Relaxed crystal structures

Hg2TeS (I-42d), relaxed in r2SCAN+rVV10:
{"group": "I-42d", "cell": {"a": 6.211, "c": 12.379}, "sites": [["S", "4a", 0, 0, 0], ["Te", "4b", 0, 0, 0.5], ["Hg", "8d", 0.2156, 0.25, 0.125]]}

CdInAsTe (Pmn21), relaxed in r2SCAN+rVV10:
{"group": "Pmn2_1", "cell": {"a": 4.414, "b": 18.053, "c": 6.25}, "sites": [["In", "2a", 0, 0.9407, 0.0137], ["As", "2a", 0, 0.0579, 0.2719], ["In", "2a", 0, 0.1694, 0], ["Te", "2a", 0, 0.3016, 0.2485], ["Cd", "2a", 0, 0.4344, 0.0104], ["Te", "2a", 0, 0.5677, 0.239], ["Cd", "2a", 0, 0.7062, 0.0284], ["As", "2a", 0, 0.8241, 0.2675]]}

CdInAsTe (Pmc21), relaxed in r2SCAN+rVV10:
{"group": "Pmc2_1", "cell": {"a": 4.406, "b": 8.979, "c": 12.593}, "sites": [["In", "2a", 0, 0.7758, 0.995], ["Cd", "2a", 0, 0.2335, 0.0094], ["As", "2b", 0.5, 0.762, 0.8769], ["Te", "2b", 0.5, 0.251, 0.8729], ["In", "2b", 0.5, 0.0078, 0.2457], ["Cd", "2b", 0.5, 0.4785, 0.2584], ["As", "2a", 0, 0.9997, 0.1303], ["Te", "2a", 0, 0.5069, 0.1195]]}

CdInPTe (R3m), relaxed in r2SCAN+rVV10:
{"group": "R3m", "cell": {"a": 4.322, "c": 21.933}, "sites": [["In", "3a", 0, 0, 0], ["Te", "3a", 0, 0, 0.1294], ["Cd", "3a", 0, 0, 0.5193], ["P", "3a", 0, 0, 0.6343]]}
